Relaxed structures from a DFT study of NF3 adsorbed on fluorinated monoclinic HfO2(001), with 7.6 bridging F per nm²

They can include metastable forms and reference structures, such as a clean host or a free molecule. Learned potentials proposed many of the starting structures, and made any amorphous part.

A slab (F19Hf32NO56), relaxed in r2SCAN+rVV10 with the first 28 atoms held:
108
Lattice="10.179 0 0 0 10.3684 0 0 0 27" pbc="T T F"
F 4.031 1.17 5
F 9.121 1.17 5
F 4.032 6.354 5
F 9.121 6.354 5
O 4.256 3.743 5.235
O 9.346 3.743 5.235
O 4.256 8.927 5.235
O 9.346 8.927 5.235
F 1.398 0.967 5.609
F 6.487 0.967 5.609
F 1.398 6.151 5.609
F 6.488 6.151 5.609
Hf 3.034 4.912 6.149
Hf 8.123 4.912 6.149
Hf 3.034 10.096 6.149
Hf 8.123 10.096 6.149
Hf 0.001 2.387 6.374
Hf 5.09 2.387 6.374
Hf 0.001 7.572 6.374
Hf 5.09 7.572 6.374
O 1.676 3.53 6.748
O 6.765 3.53 6.748
O 1.676 8.714 6.748
O 6.765 8.714 6.748
O 3.606 1.24 7.465
O 8.695 1.24 7.466
O 3.606 6.424 7.466
O 8.695 6.424 7.465
O 4.037 3.888 7.77
O 9.126 3.889 7.77
O 4.036 9.073 7.772
O 9.128 9.073 7.77
O 0.854 1.596 8.262
O 5.941 1.598 8.264
O 0.852 6.782 8.262
O 5.943 6.781 8.263
Hf 2.46 2.774 8.665
Hf 7.549 2.773 8.664
Hf 2.458 7.959 8.667
Hf 7.55 7.958 8.664
Hf 4.707 0.227 9.114
Hf 9.801 0.225 9.115
Hf 4.707 5.41 9.112
Hf 9.795 5.411 9.112
O 1.268 4.217 9.45
O 6.361 9.405 9.446
O 6.356 4.214 9.453
O 1.271 9.401 9.458
O 3.139 1.325 10.057
O 8.231 1.325 10.055
O 3.14 6.51 10.054
O 8.228 6.509 10.054
O 3.616 3.844 10.345
O 8.703 3.848 10.346
O 8.71 9.029 10.344
O 3.617 9.033 10.353
O 0.399 6.141 10.949
O 5.484 0.949 10.957
O 0.397 0.953 10.956
O 5.482 6.133 10.952
Hf 2.052 4.946 11.284
Hf 7.137 4.942 11.289
Hf 2.058 10.134 11.3
Hf 7.141 10.126 11.284
Hf 4.292 2.398 11.74
Hf 9.377 2.399 11.733
Hf 4.295 7.587 11.736
Hf 9.39 7.586 11.735
O 0.813 3.571 12.121
O 5.912 3.56 12.134
O 0.828 8.75 12.134
O 5.926 8.73 12.108
O 2.715 1.291 12.648
O 7.791 1.281 12.64
O 2.707 6.476 12.639
O 7.81 6.464 12.637
O 3.155 3.94 12.92
O 8.245 3.93 12.934
O 3.167 9.132 12.95
O 8.255 9.116 12.922
O 10.144 1.664 13.649
O 5.072 6.831 13.648
O 5.054 1.669 13.676
O 10.158 6.845 13.666
Hf 1.653 2.783 14.007
Hf 6.75 2.776 14.028
Hf 6.761 7.95 14.005
Hf 1.67 7.968 14.025
Hf 3.711 0.281 14.312
Hf 8.807 0.264 14.254
Hf 3.711 5.457 14.251
Hf 8.806 5.45 14.261
F 5.369 9.358 14.714
F 0.277 4.223 14.777
F 5.373 4.248 14.76
F 0.282 9.41 14.771
O 2.418 1.426 15.177
O 7.594 1.43 15.184
O 2.493 6.619 15.186
O 7.582 6.611 15.184
F 2.738 3.991 15.387
F 7.812 3.994 15.407
F 2.731 9.177 15.423
F 7.815 9.179 15.388
F 4.789 0.749 16.539
N 5.323 2.084 16.767
F 4.29 2.674 17.411
F 6.197 1.836 17.761

A slab (F19Hf32NO56), relaxed in r2SCAN+rVV10 with the first 28 atoms held:
108
Lattice="10.179 0 0 0 10.3684 0 0 0 27" pbc="T T F"
F 4.031 1.17 5
F 9.121 1.17 5
F 4.032 6.354 5
F 9.121 6.354 5
O 4.256 3.743 5.235
O 9.346 3.743 5.235
O 4.256 8.927 5.235
O 9.346 8.927 5.235
F 1.398 0.967 5.609
F 6.487 0.967 5.609
F 1.398 6.151 5.609
F 6.488 6.151 5.609
Hf 3.034 4.912 6.149
Hf 8.123 4.912 6.149
Hf 3.034 10.096 6.149
Hf 8.123 10.096 6.149
Hf 0.001 2.387 6.374
Hf 5.09 2.387 6.374
Hf 0.001 7.572 6.374
Hf 5.09 7.572 6.374
O 1.676 3.53 6.748
O 6.765 3.53 6.748
O 1.676 8.714 6.748
O 6.765 8.714 6.748
O 3.606 1.24 7.465
O 8.695 1.24 7.466
O 3.606 6.424 7.466
O 8.695 6.424 7.465
O 4.037 3.888 7.77
O 9.127 3.889 7.77
O 4.036 9.074 7.773
O 9.128 9.073 7.77
O 0.854 1.597 8.264
O 5.941 1.598 8.265
O 0.852 6.782 8.263
O 5.943 6.781 8.263
Hf 2.461 2.774 8.666
Hf 7.55 2.773 8.664
Hf 2.458 7.96 8.668
Hf 7.55 7.958 8.664
Hf 4.707 0.227 9.115
Hf 9.801 0.225 9.115
Hf 4.707 5.41 9.112
Hf 9.796 5.411 9.112
O 6.362 9.405 9.446
O 1.269 4.217 9.45
O 6.357 4.215 9.451
O 1.272 9.401 9.458
O 3.139 1.325 10.059
O 8.231 1.325 10.056
O 3.139 6.51 10.055
O 8.229 6.509 10.054
O 3.616 3.844 10.346
O 8.704 3.847 10.344
O 8.71 9.029 10.344
O 3.618 9.033 10.354
O 0.398 6.14 10.95
O 5.484 0.948 10.958
O 0.397 0.951 10.958
O 5.482 6.133 10.951
Hf 2.052 4.946 11.285
Hf 7.138 4.943 11.286
Hf 2.059 10.134 11.302
Hf 7.142 10.126 11.285
Hf 4.292 2.397 11.742
Hf 9.378 2.399 11.733
Hf 4.295 7.586 11.737
Hf 9.391 7.587 11.735
O 0.815 3.569 12.121
O 5.91 3.562 12.13
O 0.832 8.747 12.132
O 5.928 8.728 12.108
O 7.791 1.283 12.642
O 2.709 6.474 12.64
O 7.81 6.465 12.636
O 2.712 1.29 12.652
O 3.155 3.939 12.923
O 8.247 3.932 12.928
O 8.256 9.118 12.924
O 3.17 9.131 12.951
O 5.075 6.827 13.649
O 5.053 1.67 13.674
O 10.141 1.667 13.656
O 10.159 6.845 13.665
Hf 1.652 2.783 14.009
Hf 6.753 2.776 14.02
Hf 6.764 7.948 14.004
Hf 1.67 7.967 14.024
Hf 3.711 0.282 14.315
Hf 8.798 0.269 14.261
Hf 3.714 5.454 14.255
Hf 8.807 5.45 14.259
F 5.372 9.361 14.709
F 0.279 4.226 14.775
F 5.371 4.231 14.767
F 0.276 9.411 14.766
O 2.425 1.432 15.186
O 7.577 1.433 15.188
O 2.498 6.619 15.186
O 7.585 6.612 15.184
F 2.735 3.993 15.392
F 7.818 3.995 15.397
F 2.716 9.179 15.421
F 7.812 9.179 15.39
F 4.772 0.627 16.499
F 4.761 2.723 17.059
N 4.202 1.559 17.477
F 4.957 1.242 18.558

A slab (F19Hf32NO56), relaxed in r2SCAN+rVV10 with the first 28 atoms held:
108
Lattice="10.179 0 0 0 10.3684 0 0 0 27" pbc="T T F"
F 4.031 1.17 5
F 9.121 1.17 5
F 4.032 6.354 5
F 9.121 6.354 5
O 4.256 3.743 5.235
O 9.346 3.743 5.235
O 4.256 8.927 5.235
O 9.346 8.927 5.235
F 1.398 0.967 5.609
F 6.487 0.967 5.609
F 1.398 6.151 5.609
F 6.488 6.151 5.609
Hf 3.034 4.912 6.149
Hf 8.123 4.912 6.149
Hf 3.034 10.096 6.149
Hf 8.123 10.096 6.149
Hf 0.001 2.387 6.374
Hf 5.09 2.387 6.374
Hf 0.001 7.572 6.374
Hf 5.09 7.572 6.374
O 1.676 3.53 6.748
O 6.765 3.53 6.748
O 1.676 8.714 6.748
O 6.765 8.714 6.748
O 3.606 1.24 7.465
O 8.695 1.24 7.466
O 3.606 6.424 7.466
O 8.695 6.424 7.465
O 4.042 3.887 7.762
O 9.124 3.888 7.774
O 4.04 9.073 7.771
O 9.124 9.071 7.772
O 0.857 1.591 8.255
O 5.941 1.6 8.271
O 0.854 6.779 8.26
O 5.944 6.786 8.261
Hf 2.462 2.77 8.655
Hf 7.545 2.782 8.67
Hf 2.462 7.955 8.658
Hf 7.545 7.966 8.675
Hf 4.723 0.218 9.126
Hf 9.791 0.228 9.105
Hf 4.723 5.403 9.106
Hf 9.787 5.417 9.113
O 1.262 4.215 9.437
O 1.262 9.397 9.443
O 6.369 4.223 9.457
O 6.369 9.405 9.472
O 3.144 6.501 10.048
O 3.139 1.324 10.067
O 8.227 1.326 10.061
O 8.224 6.515 10.061
O 3.614 3.844 10.316
O 3.606 9.026 10.34
O 8.7 3.851 10.361
O 8.715 9.039 10.36
O 0.397 0.956 10.929
O 0.391 6.139 10.945
O 5.496 6.136 10.944
O 5.482 0.943 10.971
Hf 2.049 4.964 11.245
Hf 7.164 4.962 11.322
Hf 2.026 10.114 11.27
Hf 7.178 10.144 11.345
Hf 4.286 2.399 11.707
Hf 9.333 2.366 11.734
Hf 4.309 7.573 11.717
Hf 9.371 7.596 11.758
O 0.818 3.552 12.104
O 5.889 3.57 12.106
O 0.866 8.704 12.124
O 5.907 8.768 12.127
O 7.763 1.346 12.646
O 2.71 6.459 12.625
O 7.801 6.511 12.645
O 2.682 1.252 12.678
O 3.146 3.932 12.869
O 3.196 9.104 12.923
O 8.242 3.975 12.975
O 8.286 9.152 12.967
O 10.171 1.593 13.568
O 5.043 6.852 13.62
O 4.984 1.673 13.65
O 10.164 6.783 13.659
Hf 1.606 2.782 13.854
Hf 6.73 2.761 13.983
Hf 1.655 7.897 14.015
Hf 6.782 7.962 13.979
Hf 3.771 0.174 14.201
Hf 3.734 5.436 14.223
Hf 8.796 5.474 14.414
Hf 8.854 0.32 14.567
F 0.253 4.044 14.682
F 0.298 9.236 14.747
F 5.374 9.416 14.748
F 5.355 4.215 14.771
F 2.491 1.388 15.216
O 7.316 1.353 15.163
O 7.366 6.533 15.153
O 2.537 6.582 15.191
F 2.702 3.878 15.298
F 7.81 9.091 15.437
F 2.738 9.231 15.393
F 7.825 3.878 15.45
F 9.787 0.94 16.163
F 9.617 5.66 16.348
O 10.024 3.396 17.258
N 9.21 4.106 17.362

A slab (F19Hf32NO56), relaxed in r2SCAN+rVV10 with the first 28 atoms held:
108
Lattice="10.179 0 0 0 10.3684 0 0 0 27" pbc="T T F"
F 4.031 1.17 5
F 9.121 1.17 5
F 4.032 6.354 5
F 9.121 6.354 5
O 4.256 3.743 5.235
O 9.346 3.743 5.235
O 4.256 8.927 5.235
O 9.346 8.927 5.235
F 1.398 0.967 5.609
F 6.487 0.967 5.609
F 1.398 6.151 5.609
F 6.488 6.151 5.609
Hf 3.034 4.912 6.149
Hf 8.123 4.912 6.149
Hf 3.034 10.096 6.149
Hf 8.123 10.096 6.149
Hf 0.001 2.387 6.374
Hf 5.09 2.387 6.374
Hf 0.001 7.572 6.374
Hf 5.09 7.572 6.374
O 1.676 3.53 6.748
O 6.765 3.53 6.748
O 1.676 8.714 6.748
O 6.765 8.714 6.748
O 3.606 1.24 7.465
O 8.695 1.24 7.466
O 3.606 6.424 7.466
O 8.695 6.424 7.465
O 4.038 3.892 7.773
O 9.129 3.89 7.776
O 4.038 9.066 7.761
O 9.13 9.074 7.763
O 0.852 1.603 8.261
O 5.943 1.605 8.264
O 0.847 6.784 8.274
O 5.937 6.792 8.277
Hf 2.454 2.785 8.67
Hf 7.548 2.783 8.666
Hf 2.46 7.957 8.661
Hf 7.559 7.951 8.663
Hf 4.706 0.218 9.098
Hf 9.798 0.227 9.103
Hf 4.71 5.409 9.114
Hf 9.809 5.401 9.136
O 6.382 4.252 9.435
O 1.268 9.407 9.439
O 6.364 9.394 9.438
O 1.284 4.226 9.47
O 3.139 1.329 10.047
O 8.223 1.326 10.061
O 3.146 6.508 10.051
O 8.225 6.508 10.087
O 3.632 3.857 10.348
O 3.606 9.025 10.328
O 8.707 9.027 10.327
O 8.713 3.847 10.358
O 5.471 0.906 10.92
O 0.393 0.961 10.937
O 0.392 6.117 10.984
O 5.464 6.1 11.004
Hf 7.12 4.919 11.312
Hf 2.1 4.962 11.341
Hf 2.044 10.133 11.274
Hf 7.153 10.158 11.252
Hf 4.305 2.393 11.703
Hf 9.404 2.41 11.74
Hf 4.249 7.572 11.732
Hf 9.364 7.568 11.73
O 6.046 3.371 11.998
O 0.867 3.558 12.127
O 0.777 8.766 12.112
O 5.915 8.763 12.129
O 2.713 1.299 12.624
O 2.673 6.531 12.611
O 7.845 1.257 12.674
O 7.74 6.462 12.72
O 3.142 9.146 12.884
O 8.248 9.107 12.886
O 8.306 3.93 12.951
O 3.256 3.951 12.98
O 5.1 1.571 13.543
O 0.04 1.639 13.629
O 10.086 6.852 13.674
O 4.967 7.02 13.697
Hf 6.671 8.034 13.916
Hf 1.751 2.788 13.987
Hf 1.682 7.905 13.971
Hf 6.676 2.74 14.062
F 5.818 4.611 14.136
Hf 8.929 0.211 14.183
Hf 3.709 0.256 14.235
Hf 8.832 5.371 14.239
Hf 3.833 5.488 14.596
F 0.322 4.248 14.696
F 0.329 9.389 14.775
F 5.44 9.508 14.773
O 2.486 1.389 15.166
O 2.306 6.542 15.168
F 7.57 6.644 15.243
O 7.834 1.443 15.25
F 2.811 9.098 15.343
F 7.849 9.139 15.33
F 2.75 3.914 15.441
F 7.948 4.064 15.496
F 5.645 2.67 15.785
F 4.761 5.725 16.24
N 6.921 1.313 16.879
O 7.436 1.927 17.635

A slab (F19Hf32NO56), relaxed in r2SCAN+rVV10 with the first 28 atoms held:
108
Lattice="10.179 0 0 0 10.3684 0 0 0 27" pbc="T T F"
F 4.031 1.17 5
F 9.121 1.17 5
F 4.032 6.354 5
F 9.121 6.354 5
O 4.256 3.743 5.235
O 9.346 3.743 5.235
O 4.256 8.927 5.235
O 9.346 8.927 5.235
F 1.398 0.967 5.609
F 6.487 0.967 5.609
F 1.398 6.151 5.609
F 6.488 6.151 5.609
Hf 3.034 4.912 6.149
Hf 8.123 4.912 6.149
Hf 3.034 10.096 6.149
Hf 8.123 10.096 6.149
Hf 0.001 2.387 6.374
Hf 5.09 2.387 6.374
Hf 0.001 7.572 6.374
Hf 5.09 7.572 6.374
O 1.676 3.53 6.748
O 6.765 3.53 6.748
O 1.676 8.714 6.748
O 6.765 8.714 6.748
O 3.606 1.24 7.465
O 8.695 1.24 7.466
O 3.606 6.424 7.466
O 8.695 6.424 7.465
O 4.04 3.889 7.771
O 9.124 3.886 7.772
O 4.042 9.072 7.762
O 9.123 9.072 7.773
O 0.854 1.595 8.26
O 5.944 1.601 8.261
O 0.856 6.776 8.255
O 5.941 6.784 8.271
Hf 2.462 2.771 8.658
Hf 7.545 2.782 8.675
Hf 2.462 7.954 8.656
Hf 7.545 7.966 8.67
Hf 4.724 0.219 9.106
Hf 9.787 0.233 9.114
Hf 4.723 5.402 9.126
Hf 9.791 5.412 9.105
O 1.263 4.213 9.443
O 1.262 9.399 9.438
O 6.369 4.221 9.472
O 6.369 9.408 9.457
O 3.144 1.316 10.048
O 8.224 1.331 10.062
O 3.139 6.508 10.067
O 8.227 6.51 10.061
O 3.606 3.842 10.341
O 3.615 9.027 10.316
O 8.715 3.854 10.361
O 8.7 9.035 10.361
O 0.391 0.955 10.945
O 5.496 0.952 10.944
O 0.397 6.14 10.93
O 5.482 6.126 10.972
Hf 2.049 10.148 11.245
Hf 2.026 4.929 11.27
Hf 7.178 4.96 11.345
Hf 7.164 10.146 11.322
Hf 4.31 2.389 11.717
Hf 4.286 7.583 11.708
Hf 9.334 7.55 11.734
Hf 9.371 2.412 11.758
O 0.867 3.519 12.123
O 5.908 3.583 12.127
O 0.817 8.737 12.105
O 5.89 8.754 12.106
O 2.711 1.275 12.625
O 7.801 1.326 12.646
O 7.763 6.529 12.647
O 2.682 6.436 12.679
O 3.196 3.92 12.924
O 3.146 9.116 12.869
O 8.286 3.967 12.967
O 8.242 9.159 12.975
O 5.043 1.668 13.621
O 10.171 6.778 13.568
O 10.164 1.599 13.66
O 4.984 6.858 13.651
Hf 1.606 7.967 13.855
Hf 1.656 2.712 14.015
Hf 6.782 2.777 13.979
Hf 6.73 7.944 13.983
Hf 3.735 0.251 14.223
Hf 3.771 5.359 14.201
Hf 8.796 0.29 14.414
Hf 8.855 5.505 14.568
F 0.301 4.056 14.743
F 5.375 4.233 14.747
F 0.255 9.229 14.684
F 5.356 9.4 14.77
O 7.367 1.349 15.153
O 2.537 1.397 15.192
O 7.316 6.537 15.164
F 2.49 6.572 15.217
F 2.704 9.061 15.298
F 7.812 3.906 15.437
F 2.74 4.046 15.394
F 7.825 9.063 15.45
F 9.788 6.124 16.163
F 9.616 0.476 16.349
O 10.02 8.581 17.259
N 9.207 9.293 17.363
